Relaxed crystal structures

YRhIr2B2 (Cmmm), relaxed in r2SCAN:
{"group": "Cmmm", "cell": {"a": 5.436, "b": 9.38, "c": 3.123}, "sites": [["Y", "2a", 0, 0, 0], ["Rh", "2c", 0.5, 0, 0.5], ["Ir", "4f", 0.25, 0.25, 0.5], ["B", "4i", 0, 0.3329, 0]]}

YReOs2B2 (Cmmm), relaxed in BEEF-vdW:
{"group": "Cmmm", "cell": {"a": 5.605, "b": 9.537, "c": 3.074}, "sites": [["Y", "2a", 0, 0, 0], ["Re", "2c", 0.5, 0, 0.5], ["Os", "4f", 0.25, 0.25, 0.5], ["B", "4i", 0, 0.3309, 0]]}

W2ReOsB2 (Fmm2), relaxed in r2SCAN:
{"group": "Fmm2", "cell": {"a": 7.772, "b": 4.651, "c": 7.823}, "sites": [["Re", "4a", 0, 0, 0.168], ["Os", "4a", 0, 0, 0.8278], ["W", "8d", 0.1657, 0.5, -0.0005], ["B", "8b", 0.25, 0.25, 0.2495]]}

WReOs2B2 (P3m1), relaxed in r2SCAN:
{"group": "P3m1", "cell": {"a": 2.853, "c": 10.186}, "sites": [["W", "1b", "1/3", "2/3", 0.106], ["B", "1c", "2/3", "1/3", 0.2633], ["Os", "1b", "1/3", "2/3", 0.3965], ["Re", "1c", "2/3", "1/3", 0.6084], ["B", "1b", "1/3", "2/3", 0.7526], ["Os", "1c", "2/3", "1/3", 0.8934]]}

WReCo2B2 (Pmc21), relaxed in r2SCAN:
{"group": "Pmc2_1", "cell": {"a": 3.216, "b": 6.517, "c": 5.684}, "sites": [["W", "2a", 0, 0.4223, 0.021], ["Re", "2b", 0.5, 0.08, 0.9637], ["Co", "2a", 0, 0.8069, 0.1379], ["Co", "2b", 0.5, 0.6947, 0.8472], ["B", "2a", 0, 0.8802, 0.7669], ["B", "2b", 0.5, 0.6272, 0.2199]]}

Re2FeCoB2 (Pmc21), relaxed in r2SCAN:
{"group": "Pmc2_1", "cell": {"a": 3.069, "b": 6.77, "c": 5.783}, "sites": [["Re", "2a", 0, 0.425, 0.028], ["Re", "2b", 0.5, 0.0815, 0.9851], ["Fe", "2a", 0, 0.8073, 0.1527], ["Co", "2b", 0.5, 0.7053, 0.858], ["B", "2a", 0, 0.8809, 0.7732], ["B", "2b", 0.5, 0.603, 0.2378]]}

Re2FeCoB2 (Pmc21), no spin, relaxed in r2SCAN:
{"group": "Pmc2_1", "cell": {"a": 3.201, "b": 6.488, "c": 5.661}, "sites": [["Re", "2a", 0, 0.4232, 0.028], ["Re", "2b", 0.5, 0.0777, 0.9719], ["Fe", "2a", 0, 0.8035, 0.1456], ["Co", "2b", 0.5, 0.695, 0.853], ["B", "2a", 0, 0.8753, 0.7737], ["B", "2b", 0.5, 0.6234, 0.2297]]}

W2ReB2C (Cmmm), relaxed in BEEF-vdW:
{"group": "Cmmm", "cell": {"a": 3.017, "b": 13.595, "c": 3.076}, "sites": [["Re", "2a", 0, 0, 0], ["C", "2c", 0.5, 0, 0.5], ["W", "4j", 0, 0.3459, 0.5], ["B", "4i", 0, 0.2153, 0]]}

TaW2B2C (Cmmm), relaxed in r2SCAN:
{"group": "Cmmm", "cell": {"a": 3.121, "b": 13.129, "c": 3.14}, "sites": [["Ta", "2a", 0, 0, 0], ["C", "2c", 0.5, 0, 0.5], ["W", "4j", 0, 0.3423, 0.5], ["B", "4i", 0, 0.2088, 0]]}

W2CoOsB2 (Pmc21), relaxed in r2SCAN:
{"group": "Pmc2_1", "cell": {"a": 3.072, "b": 6.871, "c": 6.264}, "sites": [["W", "2a", 0, 0.4209, 0.025], ["W", "2b", 0.5, 0.0876, 0.9704], ["Os", "2a", 0, 0.8033, 0.1397], ["Co", "2b", 0.5, 0.6994, 0.8286], ["B", "2a", 0, 0.874, 0.7617], ["B", "2b", 0.5, 0.5927, 0.2456]]}

WCrRe2B2 (Fmm2), relaxed in r2SCAN:
{"group": "Fmm2", "cell": {"a": 7.746, "b": 4.582, "c": 7.606}, "sites": [["W", "4a", 0, 0, 0.168], ["Cr", "4a", 0, 0, 0.8324], ["Re", "8d", 0.1663, 0.5, 0.0018], ["B", "8b", 0.25, 0.25, 0.2545]]}

WMoRe2B2 (Fmm2), relaxed in r2SCAN:
{"group": "Fmm2", "cell": {"a": 7.836, "b": 4.664, "c": 7.757}, "sites": [["W", "4a", 0, 0, 0.167], ["Mo", "4a", 0, 0, 0.8321], ["Re", "8d", 0.1688, 0.5, -0.0001], ["B", "8b", 0.25, 0.25, 0.25]]}
